Relaxed structures: R-3c LaAlO3(01-12) on I41/a SrWO4(001)

1 cell of LaAlO3(01-12) on 1 of SrWO4(001), with [01-1-1] along [100]; the film is strained by +1.2% and +1.1% in the plane and −0.7% along its normal. The learned potential PET-MAD placed the film on the substrate, for up to three pairs of terminations. DFT then relaxed up to 6 Å on each side of the interface, with the rest of the substrate held and the rest of the film rigid, and the same atoms of each slab alone.

The interface (10 Al, 10 La, 58 O, 7 Sr and 7 W atoms), relaxed in r2SCAN+rVV10:
92
Lattice="5.4062 0 0 0 5.4062 0 0 0 53.76" pbc="T T F"
O 4.549 1.18 6.825
O 0.85 4.234 6.824
W 5.401 0.002 7.825
Sr 2.697 2.704 7.776
O 1.288 0.875 8.744
O 4.111 4.533 8.742
O 4.134 1.89 9.731
O 1.267 3.517 9.732
Sr 2.701 0 10.705
W 5.404 2.703 10.693
O 0.777 1.449 11.692
O 4.627 3.958 11.692
O 3.48 1.431 12.692
O 1.926 3.975 12.692
Sr 0 0 13.68
W 2.703 2.703 13.68
O 1.431 1.926 14.669
O 3.975 3.48 14.669
O 3.975 0.777 15.652
O 1.431 4.629 15.652
W 2.703 0 16.641
Sr 0 2.703 16.641
O 1.926 1.272 17.63
O 3.48 4.134 17.63
O 4.629 1.272 18.613
O 0.777 4.134 18.613
W 0 0 19.602
Sr 2.703 2.703 19.602
O 1.272 0.777 20.59
O 4.134 4.629 20.59
O 4.16 1.909 21.584
O 1.245 3.498 21.585
Sr 2.706 5.403 22.543
W 0.002 2.7 22.587
O 0.839 1.476 23.584
O 4.58 3.922 23.597
O 3.523 1.349 24.484
O 1.906 4.06 24.498
W 2.711 2.697 25.345
Sr 0.008 5.405 25.676
O 1.459 2.015 26.396
O 3.945 3.353 26.43
O 0.151 5.212 28.046
La 0.123 2.857 28.421
Al 0.128 0.083 29.882
O 1.477 1.474 29.932
O 4.192 1.496 29.869
O 1.475 4.021 30.127
O 4.161 4.043 30.112
Al 2.832 2.716 30.206
La 2.835 0.022 31.792
O 0.089 0.195 31.835
O 2.86 2.558 31.966
La 0.13 2.731 31.951
O 1.532 4.153 33.622
O 4.235 4.037 33.681
Al 0.122 0.034 33.76
Al 2.827 2.736 33.799
O 4.123 1.325 33.911
O 1.415 1.442 33.87
La 2.82 0.029 35.649
La 0.121 2.739 35.65
O 2.791 2.901 35.649
O 0.153 5.271 35.651
O 1.526 1.325 37.43
O 4.231 1.446 37.39
Al 0.115 0.032 37.527
Al 2.818 2.735 37.527
O 4.108 4.146 37.624
O 1.409 4.028 37.665
La 2.814 0.036 39.404
O 0.077 0.198 39.403
O 2.846 2.568 39.405
La 0.107 2.732 39.403
O 1.517 4.149 41.144
O 4.219 4.028 41.184
Al 0.104 0.032 41.281
Al 2.807 2.735 41.281
O 4.102 1.325 41.419
O 1.395 1.442 41.378
La 0.09 2.739 43.114
O 2.784 2.935 43.088
O 0.131 5.262 43.219
La 2.793 0.053 43.252
Al 2.797 2.769 44.844
O 1.472 1.44 44.931
O 4.153 1.459 44.905
O 1.427 3.956 45.19
O 4.158 3.979 45.166
Al 0.102 5.322 45.163
La 0.095 2.453 46.667
O 0.085 0.351 46.937

The strained slab of R-3c LaAlO3(01-12) alone (10 Al, 10 La and 30 O atoms), relaxed in r2SCAN+rVV10:
50
Lattice="5.4062 0 0 0 5.4062 0 0 0 32" pbc="T T F"
O 0.148 5.085 6.579
La 0.139 2.956 6.855
Al 0.128 0.118 8.349
O 1.477 1.5 8.341
O 4.205 1.516 8.311
O 1.491 4.022 8.628
O 4.166 4.036 8.601
Al 2.84 2.709 8.677
La 2.841 0.014 10.266
O 0.1 0.219 10.295
O 2.86 2.527 10.435
La 0.139 2.735 10.405
O 4.237 4.038 12.136
O 1.536 4.15 12.085
Al 0.128 0.037 12.225
O 1.42 1.439 12.34
Al 2.831 2.727 12.264
O 4.128 1.321 12.38
La 2.825 0.025 14.118
La 0.126 2.735 14.119
O 2.796 2.897 14.118
O 0.158 5.267 14.12
O 1.531 1.321 15.9
O 4.236 1.442 15.859
Al 0.12 0.028 15.996
Al 2.823 2.731 15.996
O 1.415 4.024 16.134
O 4.113 4.142 16.094
La 2.819 0.032 17.873
O 0.082 0.194 17.872
O 2.851 2.564 17.874
La 0.112 2.728 17.872
O 1.522 4.145 19.613
O 4.224 4.024 19.654
Al 0.109 0.028 19.75
O 1.4 1.439 19.848
Al 2.812 2.732 19.75
O 4.107 1.321 19.888
La 0.095 2.735 21.583
O 2.789 2.931 21.557
La 2.798 0.049 21.721
O 0.136 5.258 21.689
Al 2.803 2.766 23.314
O 1.477 1.436 23.401
O 4.158 1.455 23.375
O 4.163 3.975 23.636
Al 0.107 5.318 23.632
O 1.432 3.953 23.66
La 0.1 2.449 25.137
O 0.09 0.347 25.406
